Relaxed structures: Ag(001) on Ti-ended PbTiO3(100) (tetragonal perovskite structure)

The metal film is strained to fit the substrate, and the learned potential PET-MAD placed it. DFT then relaxed the substrate's upper half and the film's two nearest planes, with the rest of the film rigid.

The substrate's slab alone (54 O, 18 Pb and 18 Ti atoms), relaxed in r2SCAN+rVV10:
90
Lattice="0 8.43 0 -11.6231 0 0 0 0 29.4812" pbc="T T F"
O -9.686 2.619 5.501
O -5.811 2.619 5.501
O -1.937 2.619 5.501
Pb -7.752 3.999 5.5
Pb -3.878 3.999 5.5
Pb -0.003 3.999 5.5
O -9.686 6.834 5.501
O -5.811 6.834 5.501
O -1.937 6.834 5.501
Pb -7.752 8.214 5.5
Pb -3.878 8.214 5.5
Pb -0.003 8.214 5.5
O -9.684 0.454 7.339
O -5.81 0.454 7.339
O -1.935 0.454 7.339
Ti -9.686 2.232 7.343
Ti -5.812 2.232 7.343
Ti -1.937 2.232 7.343
O -9.684 4.669 7.339
O -5.81 4.669 7.339
O -1.935 4.669 7.339
Ti -9.686 6.447 7.343
Ti -5.812 6.447 7.343
Ti -1.937 6.447 7.343
O -7.748 2.63 7.377
O -3.874 2.63 7.377
O 0 2.63 7.377
O -7.748 6.845 7.377
O -3.874 6.845 7.377
O 0 6.845 7.377
O -9.686 2.609 9.332
O -5.811 2.609 9.332
O -1.937 2.609 9.332
Pb -7.749 4.192 9.332
Pb -3.874 4.192 9.332
Pb 0 4.192 9.332
O -9.686 6.824 9.332
O -5.811 6.824 9.332
O -1.937 6.824 9.332
Pb -7.749 8.407 9.332
Pb -3.874 8.407 9.332
Pb 0 8.407 9.332
Ti -9.687 2.288 11.238
Ti -5.811 2.288 11.237
Ti -1.936 2.288 11.238
Ti -9.686 6.446 11.221
Ti -5.811 6.446 11.22
Ti -1.937 6.446 11.221
O -9.685 0.517 11.267
O -5.812 0.516 11.267
O -1.937 0.517 11.267
O -7.748 2.615 11.263
O -3.875 2.615 11.262
O 0 2.612 11.261
O -9.685 4.694 11.252
O -5.811 4.694 11.252
O -1.938 4.694 11.252
O -7.748 6.837 11.259
O -3.874 6.836 11.26
O 0 6.837 11.26
Pb -7.747 0.069 13.229
Pb -3.875 0.068 13.233
Pb 0.001 0.07 13.231
O -9.685 2.551 13.248
O -5.811 2.552 13.248
O -1.938 2.55 13.248
O -9.685 6.835 13.184
O -5.812 6.833 13.185
O -1.937 6.834 13.185
Pb -7.749 4.295 13.487
Pb -3.873 4.295 13.489
Pb 0.001 4.302 13.506
Ti -9.684 2.213 15.041
Ti -5.812 2.217 15.04
Ti -1.939 2.213 15.04
Ti -9.683 6.573 15
Ti -5.811 6.568 14.999
Ti -1.937 6.573 15
O -9.686 0.47 15.103
O -5.811 0.474 15.1
O -1.937 0.47 15.102
O -9.688 4.8 15.066
O -5.811 4.796 15.067
O -1.935 4.8 15.067
O -7.748 6.827 15.18
O -3.875 6.827 15.178
O 0 6.827 15.179
O -7.75 2.584 15.261
O -3.873 2.584 15.261
O 0 2.585 15.261

The strained film alone (48 Ag atoms), relaxed in r2SCAN+rVV10:
48
Lattice="0 8.43 0 -11.6231 0 0 0 0 29.4812" pbc="T T F"
Ag -7.29 2.656 17.631
Ag -4.39 2.656 17.633
Ag -10.204 5.465 17.645
Ag -7.295 5.466 17.633
Ag -4.391 5.466 17.634
Ag -1.482 5.464 17.646
Ag -10.204 8.277 17.629
Ag -7.296 8.271 17.626
Ag -4.394 8.271 17.627
Ag -1.485 8.276 17.63
Ag -10.205 2.661 17.671
Ag -1.475 2.661 17.674
Ag -5.843 1.247 19.678
Ag -0.03 1.249 19.686
Ag -8.746 1.251 19.676
Ag -2.939 1.251 19.677
Ag -8.742 4.064 19.682
Ag -5.842 4.058 19.676
Ag -2.941 4.063 19.683
Ag -0.03 4.063 19.697
Ag -8.749 6.875 19.676
Ag -5.845 6.868 19.677
Ag -2.939 6.875 19.676
Ag -0.033 6.875 19.679
Ag -10.202 2.657 21.76
Ag -7.296 2.657 21.76
Ag -4.39 2.657 21.76
Ag -1.484 2.657 21.76
Ag -10.202 5.467 21.76
Ag -7.296 5.467 21.76
Ag -4.39 5.467 21.76
Ag -1.484 5.467 21.76
Ag -10.202 8.277 21.76
Ag -7.296 8.277 21.76
Ag -4.39 8.277 21.76
Ag -1.484 8.277 21.76
Ag -8.749 1.252 23.798
Ag -5.843 1.252 23.798
Ag -2.937 1.252 23.798
Ag -0.031 1.252 23.798
Ag -8.749 4.062 23.798
Ag -5.843 4.062 23.798
Ag -2.937 4.062 23.798
Ag -0.031 4.062 23.798
Ag -8.749 6.872 23.798
Ag -5.843 6.872 23.798
Ag -2.937 6.872 23.798
Ag -0.031 6.872 23.798

The substrate's slab alone (54 O, 18 Pb and 18 Ti atoms), relaxed in r2SCAN+rVV10:
90
Lattice="0 8.43 0 -11.6231 0 0 0 0 29.4812" pbc="T T F"
O -9.686 2.619 5.501
O -5.811 2.619 5.501
O -1.937 2.619 5.501
Pb -7.752 3.999 5.5
Pb -3.878 3.999 5.5
Pb -0.003 3.999 5.5
O -9.686 6.834 5.501
O -5.811 6.834 5.501
O -1.937 6.834 5.501
Pb -7.752 8.214 5.5
Pb -3.878 8.214 5.5
Pb -0.003 8.214 5.5
O -9.684 0.454 7.339
O -5.81 0.454 7.339
O -1.935 0.454 7.339
Ti -9.686 2.232 7.343
Ti -5.812 2.232 7.343
Ti -1.937 2.232 7.343
O -9.684 4.669 7.339
O -5.81 4.669 7.339
O -1.935 4.669 7.339
Ti -9.686 6.447 7.343
Ti -5.812 6.447 7.343
Ti -1.937 6.447 7.343
O -7.748 2.63 7.377
O -3.874 2.63 7.377
O 0 2.63 7.377
O -7.748 6.845 7.377
O -3.874 6.845 7.377
O 0 6.845 7.377
O -9.686 2.609 9.332
O -5.811 2.609 9.332
O -1.937 2.609 9.332
Pb -7.749 4.192 9.332
Pb -3.874 4.192 9.332
Pb 0 4.192 9.332
O -9.686 6.824 9.332
O -5.811 6.824 9.332
O -1.937 6.824 9.332
Pb -7.749 8.407 9.332
Pb -3.874 8.407 9.332
Pb 0 8.407 9.332
Ti -9.686 2.259 11.228
Ti -5.811 2.259 11.228
Ti -1.937 2.259 11.228
Ti -9.686 6.474 11.228
Ti -5.811 6.474 11.228
Ti -1.937 6.474 11.228
O -9.686 0.498 11.259
O -5.811 0.498 11.259
O -1.937 0.498 11.259
O -7.749 2.619 11.263
O -3.874 2.619 11.263
O 0 2.619 11.263
O -9.686 4.713 11.259
O -5.811 4.713 11.259
O -1.937 4.713 11.259
O -7.749 6.834 11.263
O -3.874 6.834 11.263
O 0 6.834 11.263
O -9.686 2.589 13.215
O -5.811 2.589 13.215
O -1.937 2.589 13.215
O -9.686 6.804 13.215
O -5.811 6.804 13.215
O -1.937 6.804 13.215
Pb -7.749 0.068 13.357
Pb -3.874 0.068 13.357
Pb 0 0.068 13.357
Pb -7.748 4.283 13.357
Pb -3.874 4.283 13.357
Pb 0 4.283 13.357
Ti -9.686 2.282 15.017
Ti -5.811 2.282 15.017
Ti -1.937 2.282 15.017
Ti -9.686 6.497 15.017
Ti -5.811 6.497 15.017
Ti -1.937 6.497 15.017
O -9.686 0.527 15.071
O -5.811 0.527 15.071
O -1.937 0.527 15.071
O -9.686 4.742 15.071
O -5.811 4.742 15.071
O -1.937 4.742 15.071
O -7.749 2.6 15.217
O -3.874 2.6 15.217
O 0 2.6 15.217
O -7.749 6.815 15.217
O -3.874 6.815 15.217
O 0 6.815 15.217

The strained film alone (48 Ag atoms), relaxed in r2SCAN+rVV10:
48
Lattice="0 8.43 0 -11.6231 0 0 0 0 29.4812" pbc="T T F"
Ag -10.203 2.664 17.416
Ag -7.297 2.664 17.416
Ag -4.391 2.664 17.416
Ag -1.485 2.664 17.416
Ag -10.203 5.474 17.416
Ag -7.297 5.474 17.416
Ag -4.391 5.474 17.416
Ag -1.485 5.474 17.416
Ag -10.203 8.284 17.416
Ag -7.297 8.284 17.416
Ag -4.391 8.284 17.416
Ag -1.485 8.284 17.416
Ag -8.749 1.257 19.471
Ag -5.843 1.257 19.471
Ag -2.937 1.257 19.471
Ag -0.032 1.257 19.471
Ag -8.749 4.067 19.471
Ag -5.843 4.067 19.471
Ag -2.937 4.067 19.471
Ag -0.032 4.067 19.471
Ag -8.749 6.877 19.471
Ag -5.843 6.877 19.471
Ag -2.937 6.877 19.471
Ag -0.032 6.877 19.471
Ag -10.202 2.663 21.573
Ag -7.296 2.663 21.573
Ag -4.391 2.663 21.573
Ag -1.485 2.663 21.573
Ag -10.202 5.473 21.573
Ag -7.296 5.473 21.573
Ag -4.391 5.473 21.573
Ag -1.485 5.473 21.573
Ag -10.202 8.283 21.573
Ag -7.296 8.283 21.573
Ag -4.391 8.283 21.573
Ag -1.485 8.283 21.573
Ag -8.749 1.258 23.61
Ag -5.843 1.258 23.61
Ag -2.938 1.258 23.61
Ag -0.032 1.258 23.61
Ag -8.749 4.068 23.61
Ag -5.843 4.068 23.61
Ag -2.938 4.068 23.61
Ag -0.032 4.068 23.61
Ag -8.749 6.878 23.61
Ag -5.843 6.878 23.61
Ag -2.938 6.878 23.61
Ag -0.032 6.878 23.61
